Relaxed structures: I41/amd YSi2(001) on Pnma Ni2Si(100)

8 cells of YSi2(001) on 5 of Ni2Si(100), with [010] along [011]; the film is strained by +4.6% and −1.1% in the plane and −2.5% along its normal. The learned potential PET-MAD placed the film on the substrate, for up to three pairs of terminations. DFT then relaxed up to 6 Å on each side of the interface, with the rest of the substrate held and the rest of the film rigid, and the same atoms of each slab alone.

The interface (100 Ni, 114 Si and 32 Y atoms), relaxed in r2SCAN+rVV10:
246
Lattice="3.698 6.9961 0 -14.7919 6.9961 0 0 0 38.4" pbc="T T F"
Ni -13.868 7.453 6.681
Ni -10.17 7.453 6.681
Ni -6.472 7.453 6.681
Ni -2.774 7.453 6.681
Ni 0.924 7.453 6.681
Si -2.773 2.733 6.766
Si 0.924 2.733 6.766
Si -10.169 9.729 6.766
Si -6.471 9.729 6.766
Si -2.773 9.729 6.766
Si -12.019 6.284 7.145
Si -8.321 6.284 7.145
Si -4.623 6.284 7.145
Si -0.925 6.284 7.145
Si 2.773 6.284 7.145
Ni -8.321 3.982 7.275
Ni -4.623 3.982 7.275
Ni -0.925 3.982 7.275
Ni -12.019 10.978 7.275
Ni -8.321 10.978 7.275
Ni -0.925 1.614 7.837
Ni -12.019 8.61 7.837
Ni -8.321 8.61 7.837
Ni -4.623 8.61 7.837
Ni -0.925 8.61 7.837
Ni -10.169 5.438 8.238
Ni -6.471 5.438 8.238
Ni -2.773 5.438 8.238
Ni 0.925 5.438 8.238
Ni -10.169 12.434 8.238
Ni -2.773 3.05 9.037
Ni 0.925 3.05 9.037
Si -13.866 7.743 8.998
Si -10.168 7.743 8.998
Si -6.47 7.743 8.998
Si -2.772 7.743 8.998
Si 0.926 7.743 8.998
Ni -10.169 10.046 9.037
Ni -6.471 10.046 9.037
Ni -2.773 10.046 9.037
Si -8.319 4.261 9.544
Si -4.621 4.261 9.544
Si -0.923 4.261 9.544
Si -12.017 11.257 9.544
Si -8.319 11.257 9.544
Ni -12.018 6.555 9.623
Ni -8.32 6.555 9.623
Ni -4.622 6.555 9.623
Ni -0.924 6.555 9.623
Ni 2.774 6.555 9.623
Ni -0.925 1.965 10.331
Ni -12.019 8.961 10.331
Ni -8.321 8.961 10.331
Ni -4.623 8.961 10.331
Ni -0.925 8.961 10.331
Ni -10.17 4.97 10.735
Ni -6.472 4.97 10.735
Ni -2.774 4.97 10.735
Ni 0.924 4.97 10.735
Ni -10.17 11.967 10.735
Ni -13.868 7.411 11.308
Ni -10.17 7.411 11.308
Ni -6.472 7.411 11.308
Ni -2.774 7.411 11.308
Ni 0.924 7.411 11.308
Si -2.773 2.7 11.514
Si 0.924 2.7 11.514
Si -10.169 9.696 11.514
Si -6.471 9.696 11.514
Si -2.773 9.696 11.514
Si -12.018 6.198 11.918
Si -8.32 6.198 11.918
Si -4.622 6.198 11.918
Si -0.924 6.198 11.918
Si 2.773 6.198 11.918
Ni -4.622 3.917 12.104
Ni -0.924 3.917 12.104
Ni -12.018 10.913 12.104
Ni -8.32 10.913 12.104
Ni -4.622 10.913 12.104
Ni -0.904 1.412 12.777
Ni -12.033 8.412 12.799
Ni -8.351 8.45 12.764
Ni -4.516 8.414 12.79
Ni -0.959 8.396 12.777
Ni -6.489 5.499 13.164
Ni -10.207 5.59 13.19
Ni -2.768 5.617 13.151
Ni 0.976 5.564 13.165
Ni -10.175 12.599 13.227
Ni -2.777 3.112 13.718
Ni -10.179 10.098 13.726
Ni 0.936 3.088 13.794
Si -6.456 7.787 13.816
Ni -2.735 10.023 13.815
Ni -6.491 10.079 13.805
Si -13.881 7.816 14.037
Si -10.192 7.833 14.042
Si 0.961 7.796 14.01
Si -2.741 7.744 14.294
Si -8.323 4.266 14.371
Si -4.608 4.273 14.378
Si -0.945 4.297 14.364
Si -12.003 11.316 14.37
Si -8.352 11.342 14.373
Ni -8.325 6.583 14.483
Ni -4.662 6.551 14.539
Ni -0.851 6.552 14.534
Ni -12.034 6.601 14.7
Ni 2.773 6.563 14.737
Ni -1.072 2.067 15.209
Ni -4.569 9.018 15.232
Ni -0.771 9.024 15.177
Ni -8.424 9.159 15.248
Ni -11.91 9.147 15.316
Ni -2.831 5.179 15.54
Ni -10.162 4.96 15.609
Ni -6.494 4.953 15.617
Ni 0.957 5.016 15.593
Ni -10.2 11.823 15.738
Ni -6.516 7.474 16.009
Ni -10.021 7.42 16.247
Ni -13.881 7.495 16.221
Si -2.63 9.731 16.229
Si 0.837 2.815 16.251
Ni 0.888 7.473 16.338
Si -6.448 9.768 16.266
Si -2.978 2.853 16.737
Ni -1.055 4.041 16.713
Si -8.232 6.106 16.719
Si -4.814 6.042 16.788
Si -1.143 6.361 16.817
Ni -3.078 7.495 16.777
Si -10.058 9.649 16.856
Si -12.006 6.296 17.004
Si 2.735 6.289 17.127
Ni -4.539 10.813 17.107
Ni -12.163 10.87 17.34
Ni -8.273 11.043 17.263
Ni -0.86 1.695 17.74
Ni -0.995 8.599 17.706
Ni -11.65 8.362 17.797
Ni -5.139 8.522 17.812
Ni -7.868 8.69 17.773
Ni -5.742 4.098 17.955
Ni -3.073 4.884 17.972
Ni -10.013 5.537 17.995
Ni 0.579 5.466 17.97
Si -10.24 11.88 18.113
Ni -6.622 6.498 18.256
Ni -13.769 7.069 18.564
Si -3.084 9.16 18.664
Si -13.412 9.355 18.657
Si -6.56 10.436 18.745
Si 0.895 7.58 18.759
Si -1.01 3.841 18.921
Si -8.792 7.137 19.038
Si -4.779 5.698 19.239
Y -1.893 6.571 19.972
Y -9.629 9.832 20.11
Y -3.951 3.039 20.201
Y -7.795 4.633 20.191
Y -11.449 6.458 20.212
Y 1.586 4.769 20.371
Y -6.029 8.133 20.43
Si -10.471 12.645 20.392
Y -0.422 1.328 20.555
Si -3.12 9.045 21.236
Si -12.38 9.098 21.16
Si -1.152 3.959 21.331
Si 0.685 7.377 21.334
Si -6.982 10.819 21.286
Si -8.795 7.287 21.416
Si -4.926 5.575 21.533
Si -8.996 11.791 22.287
Si -1.222 8.25 22.428
Si 0.68 3.021 22.544
Si -2.954 4.809 22.492
Si -6.937 6.367 22.512
Si 2.667 6.364 22.474
Si -10.648 8.242 22.504
Si -5.021 9.95 22.451
Y -9.73 5.545 23.64
Y -2.188 2.125 23.69
Y -5.927 3.796 23.685
Y -0.293 5.664 23.701
Y -13.286 7.347 23.675
Y -3.991 7.376 23.68
Y -7.815 9.091 23.65
Y -11.45 10.828 23.722
Si 0.557 2.975 24.806
Si -3.141 4.724 24.806
Si -6.839 6.473 24.806
Si 2.406 6.473 24.806
Si -10.537 8.222 24.806
Si -1.292 8.222 24.806
Si -4.99 9.971 24.806
Si -8.688 11.72 24.806
Si -0.364 1.226 26.041
Si -4.062 2.975 26.041
Si -7.76 4.724 26.041
Si 1.485 4.724 26.041
Si -11.458 6.473 26.041
Si -2.213 6.473 26.041
Si -5.911 8.222 26.041
Si -9.609 9.971 26.041
Y -1.289 3.847 27.125
Y -4.987 5.596 27.125
Y -8.685 7.345 27.125
Y 0.56 7.345 27.125
Y -12.383 9.094 27.125
Y -3.138 9.094 27.125
Y -6.836 10.843 27.125
Y -10.534 12.592 27.125
Si -0.365 1.222 28.333
Si -4.063 2.971 28.333
Si -7.761 4.72 28.333
Si 1.484 4.72 28.333
Si -11.459 6.469 28.333
Si -2.214 6.469 28.333
Si -5.912 8.218 28.333
Si -9.61 9.967 28.333
Si -2.211 2.104 29.508
Si -5.909 3.853 29.508
Si -9.607 5.602 29.508
Si -0.362 5.602 29.508
Si -13.305 7.351 29.508
Si -4.06 7.351 29.508
Si -7.758 9.1 29.508
Si -11.456 10.849 29.508
Y 0.554 2.977 30.73
Y -3.144 4.726 30.73
Y -6.842 6.475 30.73
Y 2.403 6.475 30.73
Y -10.54 8.224 30.73
Y -1.295 8.224 30.73
Y -4.993 9.973 30.73
Y -8.691 11.722 30.73
Si -2.226 2.101 31.791
Si -5.924 3.85 31.791
Si -9.622 5.599 31.791
Si -0.377 5.599 31.791
Si -13.32 7.348 31.791
Si -4.075 7.348 31.791
Si -7.774 9.097 31.791
Si -11.472 10.846 31.791

The strained slab of I41/amd YSi2(001) alone (64 Si and 32 Y atoms), relaxed in r2SCAN+rVV10:
96
Lattice="3.698 6.9961 0 -14.7919 6.9961 0 0 0 25.92" pbc="T T F"
Si -1.286 3.844 6.646
Si -4.984 5.593 6.646
Si -8.682 7.342 6.646
Si 0.563 7.342 6.646
Si -12.38 9.091 6.646
Si -3.135 9.091 6.646
Si -6.833 10.84 6.646
Si -10.531 12.589 6.646
Y -0.362 1.22 7.731
Y -4.06 2.969 7.731
Y -7.758 4.718 7.731
Y 1.487 4.718 7.731
Y -11.456 6.467 7.731
Y -2.211 6.467 7.731
Y -5.909 8.216 7.731
Y -9.607 9.965 7.731
Si -1.286 3.844 8.907
Si -4.984 5.593 8.907
Si -8.682 7.342 8.907
Si 0.563 7.342 8.906
Si -12.38 9.091 8.907
Si -3.135 9.091 8.907
Si -6.833 10.84 8.907
Si -10.531 12.589 8.907
Si 0.563 2.968 10.064
Si -3.135 4.718 10.064
Si -6.833 6.467 10.064
Si 2.412 6.467 10.064
Si -10.531 8.216 10.064
Si -1.286 8.216 10.064
Si -4.984 9.965 10.064
Si -8.682 11.714 10.064
Y -2.211 2.094 11.279
Y -5.909 3.844 11.279
Y -9.607 5.593 11.279
Y -0.362 5.593 11.279
Y -13.305 7.342 11.279
Y -4.06 7.342 11.279
Y -7.758 9.091 11.279
Y -11.456 10.84 11.279
Si 0.562 2.97 12.341
Si -3.136 4.719 12.341
Si -6.834 6.468 12.341
Si 2.411 6.468 12.341
Si -10.532 8.217 12.341
Si -1.287 8.217 12.341
Si -4.985 9.966 12.341
Si -8.683 11.715 12.341
Si -0.359 1.221 13.575
Si -4.057 2.97 13.575
Si -7.755 4.719 13.575
Si 1.49 4.719 13.575
Si -11.453 6.468 13.575
Si -2.208 6.468 13.575
Si -5.906 8.217 13.575
Si -9.604 9.966 13.575
Y -1.284 3.842 14.661
Y -4.982 5.591 14.661
Y -8.68 7.34 14.661
Y 0.565 7.34 14.661
Y -12.378 9.089 14.661
Y -3.133 9.089 14.661
Y -6.831 10.838 14.661
Y -10.529 12.587 14.661
Si -0.36 1.217 15.868
Si -4.058 2.966 15.868
Si -7.756 4.715 15.868
Si 1.489 4.715 15.868
Si -11.454 6.464 15.868
Si -2.209 6.464 15.868
Si -5.907 8.213 15.868
Si -9.605 9.962 15.868
Si -2.207 2.099 17.043
Si -5.905 3.848 17.043
Si -9.603 5.597 17.043
Si -0.358 5.597 17.043
Si -13.301 7.346 17.043
Si -4.056 7.346 17.043
Si -7.754 9.095 17.043
Si -11.452 10.844 17.043
Y 0.558 2.972 18.265
Y -3.14 4.721 18.265
Y -6.838 6.47 18.265
Y 2.407 6.47 18.265
Y -10.536 8.219 18.265
Y -1.291 8.219 18.265
Y -4.989 9.968 18.265
Y -8.687 11.717 18.265
Si -2.222 2.096 19.326
Si -5.92 3.845 19.326
Si -9.618 5.594 19.326
Si -0.373 5.594 19.326
Si -13.316 7.343 19.326
Si -4.071 7.343 19.326
Si -7.769 9.092 19.326
Si -11.467 10.841 19.326

The interface (100 Ni, 114 Si and 32 Y atoms), relaxed in r2SCAN+rVV10:
246
Lattice="3.698 6.9961 0 -14.7919 6.9961 0 0 0 38.4" pbc="T T F"
Ni -10.169 4.843 6.527
Ni -6.471 4.843 6.527
Ni -2.773 4.843 6.527
Ni 0.925 4.843 6.527
Ni -10.169 11.839 6.527
Ni -13.865 7.342 7.146
Ni -10.167 7.342 7.146
Ni -6.47 7.342 7.146
Ni -2.771 7.342 7.146
Ni 0.927 7.342 7.146
Si -2.771 2.627 7.18
Si 0.927 2.627 7.18
Si -12.016 6.073 7.231
Si -8.318 6.073 7.231
Si -4.62 6.073 7.231
Si -0.922 6.073 7.231
Si 2.776 6.073 7.231
Si -10.167 9.623 7.18
Si -6.469 9.623 7.18
Si -2.771 9.623 7.18
Ni -4.621 3.864 7.837
Ni -0.923 3.864 7.837
Ni -12.017 10.86 7.837
Ni -8.319 10.86 7.837
Ni -4.621 10.86 7.837
Ni -0.923 1.465 8.304
Ni -12.017 8.461 8.304
Ni -8.319 8.461 8.304
Ni -4.621 8.461 8.304
Ni -0.923 8.461 8.304
Ni -10.167 5.466 8.828
Ni -6.469 5.466 8.828
Ni -2.771 5.466 8.828
Ni 0.927 5.466 8.828
Ni -10.167 12.462 8.828
Ni -2.773 3.023 9.47
Ni 0.925 3.023 9.47
Si -13.865 7.728 9.507
Si -10.167 7.728 9.507
Si -6.469 7.728 9.507
Si -2.771 7.728 9.507
Si 0.927 7.728 9.507
Ni -10.169 10.019 9.47
Ni -6.471 10.019 9.47
Ni -2.773 10.019 9.47
Si -8.319 4.254 10.07
Si -4.621 4.254 10.07
Si -0.923 4.254 10.07
Si -12.017 11.25 10.07
Si -8.319 11.25 10.07
Ni -12.017 6.543 10.156
Ni -8.319 6.543 10.156
Ni -4.621 6.543 10.156
Ni -0.923 6.543 10.156
Ni 2.775 6.543 10.156
Ni -0.926 1.973 10.801
Ni -12.02 8.969 10.801
Ni -8.322 8.969 10.801
Ni -4.624 8.969 10.801
Ni -0.926 8.969 10.801
Ni -10.17 4.97 11.243
Ni -6.472 4.97 11.243
Ni -2.774 4.97 11.243
Ni 0.924 4.97 11.243
Ni -10.17 11.966 11.243
Ni -13.867 7.415 11.822
Ni -10.169 7.415 11.822
Ni -6.471 7.415 11.822
Ni -2.773 7.415 11.822
Ni 0.924 7.415 11.822
Si -2.773 2.7 12.008
Si 0.924 2.7 12.008
Si -10.169 9.696 12.008
Si -6.471 9.696 12.008
Si -2.773 9.696 12.008
Si -12.018 6.198 12.412
Si -8.32 6.198 12.412
Si -4.622 6.198 12.412
Si -0.924 6.198 12.412
Si 2.773 6.198 12.412
Ni -4.622 3.917 12.598
Ni -0.924 3.917 12.598
Ni -12.018 10.913 12.598
Ni -8.32 10.913 12.598
Ni -4.622 10.913 12.598
Ni -4.65 8.415 13.223
Ni -11.99 8.455 13.217
Ni -0.999 1.453 13.284
Ni -8.282 8.418 13.265
Ni -0.865 8.404 13.272
Ni -2.788 5.514 13.687
Ni -10.144 5.553 13.689
Ni -6.461 5.594 13.67
Ni 0.914 5.6 13.706
Ni -10.154 12.539 13.688
Ni -6.493 3.102 14.242
Ni -10.197 10.109 14.181
Ni -2.759 3.068 14.334
Ni 0.93 3.109 14.302
Si -13.859 7.828 14.298
Ni -6.492 10.061 14.292
Si -2.777 7.784 14.391
Si -10.15 7.828 14.461
Si -6.464 7.766 14.539
Si 0.902 7.799 14.734
Si -8.345 4.307 14.837
Si -8.327 11.308 14.818
Si -4.614 4.296 14.905
Si -0.911 4.296 14.907
Si -12.02 11.331 14.9
Ni -11.976 6.578 14.985
Ni 2.795 6.605 15
Ni -4.581 6.526 15.139
Ni -8.326 6.582 15.144
Ni -0.96 6.556 15.106
Ni -4.613 9.002 15.578
Ni -11.917 9.126 15.638
Ni -0.978 9.079 15.636
Ni -8.536 9.158 15.673
Ni -0.95 2.071 15.803
Ni -6.561 4.981 16.051
Ni -10.192 4.872 16.191
Ni 0.932 5.077 16.214
Ni -10.092 11.742 16.215
Ni -2.703 4.972 16.262
Ni -13.757 7.32 16.427
Ni -10.213 7.321 16.684
Ni -2.768 7.483 16.668
Si -6.546 9.585 16.67
Ni -6.398 7.288 16.771
Si -2.881 9.758 16.823
Si 0.985 2.703 16.933
Si -2.881 2.701 16.958
Si 2.896 6.204 17.22
Si -11.992 6.088 17.271
Si -10.212 9.504 17.319
Ni -4.726 4.063 17.407
Si -8.317 6.114 17.415
Si -0.948 6.248 17.416
Si -4.49 6.3 17.516
Ni -12.03 10.969 17.643
Ni -0.925 3.776 17.784
Ni -8.235 10.807 17.788
Ni -8.354 8.268 17.937
Ni -12.136 8.408 17.958
Ni -0.995 8.59 18.031
Ni 1.076 7.247 18.08
Ni -4.874 8.784 18.058
Ni -0.161 1.178 18.244
Ni -7.51 4.198 18.267
Si -6.031 11.321 18.539
Si 0.849 5.038 18.598
Si -10.158 11.704 18.657
Si -3.047 7.775 19.004
Si -1.909 2.083 19.197
Si -5.672 3.303 19.27
Si -13.178 7.079 19.307
Si -6.93 9.166 19.255
Y -2.864 4.698 19.894
Y -6.324 6.385 20
Y -10.068 8.124 20.188
Y 1.051 2.78 20.378
Y 2.759 6.326 20.483
Y -0.705 8.035 20.688
Y -4.505 9.857 20.695
Y -8.129 11.602 20.669
Si -9.065 5.568 21.261
Si 0.033 5.364 21.412
Si -3.591 7.165 21.353
Si -11.005 10.695 21.37
Si -1.717 2.062 21.549
Si -5.418 3.814 21.533
Si -12.781 7.195 21.636
Si -7.274 8.918 21.574
Si 1.927 4.531 22.648
Si -9.202 9.814 22.645
Si 0.081 1.077 22.693
Si -3.572 2.949 22.686
Si -7.295 4.74 22.66
Si -1.804 6.231 22.654
Si -10.806 6.393 22.668
Si -5.403 7.974 22.667
Y -0.813 3.714 23.861
Y -4.526 5.486 23.905
Y -8.182 7.243 23.881
Y 1.01 7.18 23.85
Y -11.914 8.97 23.854
Y -2.689 8.956 23.87
Y -6.345 10.715 23.868
Y -10.081 12.436 23.871
Si 0.102 1.093 24.999
Si -3.596 2.842 24.999
Si -7.294 4.591 24.999
Si 1.951 4.591 24.999
Si -10.992 6.34 24.999
Si -1.747 6.34 24.999
Si -5.445 8.089 24.999
Si -9.143 9.838 24.999
Si 1.03 2.842 26.233
Si -2.668 4.591 26.233
Si -6.366 6.34 26.233
Si 2.879 6.34 26.233
Si -10.064 8.089 26.233
Si -0.819 8.089 26.233
Si -4.517 9.838 26.233
Si -8.215 11.587 26.233
Y -1.744 1.966 27.318
Y -5.442 3.715 27.318
Y -9.14 5.463 27.318
Y 0.105 5.463 27.318
Y -12.838 7.213 27.318
Y -3.593 7.213 27.318
Y -7.291 8.962 27.318
Y -10.989 10.711 27.318
Si 1.03 2.838 28.526
Si -2.668 4.588 28.526
Si -6.366 6.337 28.526
Si 2.879 6.337 28.526
Si -10.064 8.086 28.526
Si -0.819 8.086 28.526
Si -4.517 9.835 28.526
Si -8.215 11.584 28.526
Si -0.817 3.72 29.701
Si -4.515 5.469 29.701
Si -8.213 7.218 29.701
Si 1.032 7.218 29.701
Si -11.911 8.967 29.701
Si -2.666 8.967 29.701
Si -6.364 10.716 29.701
Si -10.062 12.465 29.701
Y 0.099 1.095 30.922
Y -3.599 2.844 30.922
Y -7.297 4.593 30.922
Y 1.948 4.593 30.922
Y -10.995 6.342 30.922
Y -1.75 6.342 30.922
Y -5.448 8.091 30.922
Y -9.146 9.84 30.922
Si -0.832 3.717 31.984
Si -4.53 5.466 31.984
Si -8.228 7.215 31.984
Si 1.017 7.215 31.984
Si -11.926 8.964 31.984
Si -2.681 8.964 31.984
Si -6.379 10.713 31.984
Si -10.077 12.463 31.984

The interface (100 Ni, 114 Si and 32 Y atoms), relaxed in r2SCAN+rVV10:
246
Lattice="3.698 6.9961 0 -14.7919 6.9961 0 0 0 38.4" pbc="T T F"
Ni -0.922 1.722 6.509
Ni -12.016 8.718 6.509
Ni -8.318 8.718 6.509
Ni -4.62 8.718 6.509
Ni -0.922 8.718 6.509
Ni -10.168 4.984 6.794
Ni -6.47 4.984 6.794
Ni -2.772 4.984 6.794
Ni 0.926 4.984 6.794
Ni -10.168 11.981 6.794
Si -2.772 2.739 7.346
Si 0.926 2.739 7.346
Si -10.168 9.735 7.346
Si -6.47 9.735 7.346
Si -2.772 9.735 7.346
Si -12.017 6.193 7.44
Si -8.319 6.193 7.44
Si -4.62 6.193 7.44
Si -0.922 6.193 7.44
Si 2.776 6.193 7.44
Ni -13.866 7.433 7.559
Ni -10.168 7.433 7.559
Ni -6.47 7.433 7.559
Ni -2.772 7.433 7.559
Ni 0.926 7.433 7.559
Ni -4.62 3.917 8.05
Ni -0.922 3.918 8.05
Ni -12.016 10.914 8.05
Ni -8.318 10.914 8.05
Ni -4.62 10.914 8.05
Ni -0.923 1.501 8.826
Ni -12.017 8.497 8.826
Ni -8.319 8.497 8.826
Ni -4.621 8.497 8.826
Ni -0.923 8.497 8.826
Ni -10.167 5.511 9.151
Ni -6.469 5.511 9.151
Ni -2.771 5.511 9.151
Ni 0.927 5.511 9.151
Ni -10.167 12.507 9.151
Ni -2.772 3.04 9.712
Ni 0.925 3.04 9.712
Ni -10.168 10.037 9.712
Ni -6.47 10.037 9.712
Ni -2.772 10.037 9.712
Si -13.866 7.736 9.937
Si -10.168 7.736 9.937
Si -6.47 7.736 9.937
Si -2.772 7.736 9.937
Si 0.926 7.736 9.937
Si -8.319 4.264 10.318
Si -4.621 4.264 10.318
Si -0.923 4.264 10.318
Si -12.017 11.26 10.318
Si -8.319 11.26 10.318
Ni -12.017 6.542 10.571
Ni -8.319 6.542 10.571
Ni -4.621 6.542 10.571
Ni -0.923 6.542 10.571
Ni 2.775 6.542 10.571
Ni -0.926 2.028 11.194
Ni -12.02 9.024 11.194
Ni -8.322 9.024 11.194
Ni -4.624 9.024 11.194
Ni -0.926 9.024 11.194
Ni -10.169 4.943 11.58
Ni -6.471 4.943 11.58
Ni -2.773 4.943 11.58
Ni 0.925 4.943 11.58
Ni -10.169 11.939 11.58
Ni -13.867 7.415 12.21
Ni -10.169 7.415 12.21
Ni -6.471 7.415 12.21
Ni -2.773 7.415 12.21
Ni 0.924 7.415 12.21
Si -2.773 2.7 12.396
Si 0.924 2.7 12.396
Si -10.169 9.696 12.396
Si -6.471 9.696 12.396
Si -2.773 9.696 12.396
Si -12.011 6.198 12.8
Si -8.319 6.181 12.797
Si -4.634 6.193 12.823
Si -0.924 6.2 12.807
Si 2.775 6.191 12.802
Ni -4.631 3.914 13.04
Ni -0.932 3.919 13.001
Ni -12.021 10.901 12.969
Ni -8.323 10.908 12.967
Ni -4.62 10.881 13.014
Ni -0.877 1.437 13.604
Ni -12.026 8.43 13.633
Ni -8.294 8.414 13.634
Ni -4.594 8.405 13.703
Ni -1.026 8.429 13.66
Ni -10.165 5.542 14.014
Ni -6.533 5.48 14.034
Ni 0.945 5.501 14.006
Ni -2.753 5.553 14.016
Ni -10.16 12.559 14.001
Ni -2.799 3.071 14.613
Ni 0.883 3.075 14.668
Si 0.935 7.79 14.693
Ni -10.179 10.086 14.656
Ni -6.43 10.066 14.698
Ni -2.8 10.011 14.778
Si -13.872 7.794 14.936
Si -10.162 7.793 14.858
Si -6.487 7.776 14.963
Si -2.769 7.701 15.175
Si -12.036 11.294 15.211
Si -8.304 11.303 15.206
Si -8.296 4.313 15.274
Si -1.001 4.285 15.292
Ni -4.706 6.489 15.328
Si -4.6 4.229 15.374
Ni -11.998 6.597 15.43
Ni -0.855 6.561 15.367
Ni 2.794 6.565 15.41
Ni -8.347 6.577 15.492
Ni -1.005 2.037 16.034
Ni -8.333 9.038 16.056
Ni -12.112 9.073 16.081
Ni -0.855 9.017 16.158
Ni -4.495 8.658 16.436
Ni -10.167 12.053 16.391
Ni 0.921 4.939 16.473
Ni -10.199 5.044 16.458
Ni -2.795 5.4 16.466
Ni -6.437 5.1 16.571
Ni 0.98 7.384 16.907
Si -6.405 9.706 17.118
Si -10.225 9.872 17.095
Ni -10.181 7.572 17.224
Si -2.712 9.877 17.24
Si 0.743 2.68 17.301
Ni -13.801 7.402 17.274
Ni -6.643 7.483 17.364
Si -2.73 2.456 17.62
Si -0.765 6.259 17.642
Si -4.673 6.478 17.642
Ni -1.135 3.975 17.702
Si -11.906 6.144 17.686
Si 2.756 6.251 17.719
Ni -4.608 10.888 17.655
Si -8.431 6.132 17.807
Ni -8.296 10.864 17.802
Ni -4.395 3.996 17.879
Ni -2.535 7.636 17.926
Ni -12.125 10.934 17.902
Si -11.976 8.569 18.391
Si -8.369 8.552 18.463
Si -10.124 11.976 18.7
Si -2.859 5.493 18.797
Si -6.314 11.518 18.92
Si 0.62 4.544 18.969
Si 1.459 7.618 19.224
Si -1.512 9.274 19.178
Y -4.7 8.686 19.873
Y -6.489 5.116 19.962
Y 0.752 1.669 20.369
Y -10.247 7.036 20.375
Y -2.833 3.285 20.543
Y -0.998 6.814 20.599
Y 2.729 5.189 20.707
Y -8.46 10.476 20.663
Si -7.42 7.773 21.243
Si -3.902 6.061 21.321
Si -5.62 11.299 21.299
Si -0.1 4.216 21.538
Si -12.935 6.13 21.454
Si -11.132 9.534 21.526
Si -2.065 9.556 21.463
Si 1.787 7.754 21.622
Si -5.684 6.918 22.605
Si -3.887 10.435 22.607
Si -2.042 5.123 22.671
Si -9.245 8.607 22.665
Si -0.19 8.643 22.685
Si -13.021 10.335 22.68
Si -7.39 12.227 22.665
Si -11.059 13.952 22.689
Y -4.78 4.294 23.794
Y -8.373 6.031 23.823
Y -2.947 7.778 23.784
Y -6.541 9.538 23.801
Y -1.013 2.522 23.897
Y 0.83 6.001 23.871
Y -12.049 7.807 23.883
Y -10.21 11.306 23.862
Si 1.762 3.413 24.981
Si -1.936 5.162 24.981
Si -5.634 6.911 24.981
Si 3.611 6.911 24.981
Si -9.332 8.66 24.981
Si -0.087 8.66 24.981
Si -3.785 10.409 24.981
Si -7.483 12.158 24.981
Si 0.84 1.663 26.216
Si -2.858 3.413 26.216
Si -6.556 5.162 26.216
Si 2.689 5.162 26.216
Si -10.254 6.911 26.216
Si -1.009 6.911 26.216
Si -4.707 8.659 26.216
Si -8.405 10.409 26.216
Y -0.085 4.285 27.301
Y -3.783 6.034 27.301
Y -7.481 7.783 27.301
Y 1.764 7.783 27.301
Y -11.179 9.532 27.301
Y -1.934 9.532 27.301
Y -5.632 11.281 27.301
Y -9.33 13.03 27.301
Si 0.84 1.66 28.508
Si -2.858 3.409 28.508
Si -6.556 5.158 28.508
Si 2.689 5.158 28.508
Si -10.254 6.907 28.508
Si -1.009 6.907 28.508
Si -4.707 8.656 28.508
Si -8.405 10.405 28.508
Si -1.007 2.542 29.683
Si -4.705 4.291 29.683
Si -8.403 6.04 29.683
Si 0.842 6.04 29.683
Si -12.101 7.789 29.683
Si -2.856 7.789 29.683
Si -6.554 9.538 29.683
Si -10.252 11.287 29.683
Y 1.758 3.414 30.905
Y -1.94 5.163 30.905
Y -5.638 6.912 30.905
Y 3.607 6.912 30.905
Y -9.336 8.662 30.905
Y -0.091 8.662 30.905
Y -3.789 10.411 30.905
Y -7.487 12.159 30.905
Si -1.022 2.539 31.966
Si -4.72 4.288 31.966
Si -8.418 6.037 31.966
Si 0.827 6.037 31.966
Si -12.116 7.786 31.966
Si -2.871 7.786 31.966
Si -6.569 9.535 31.966
Si -10.267 11.284 31.966
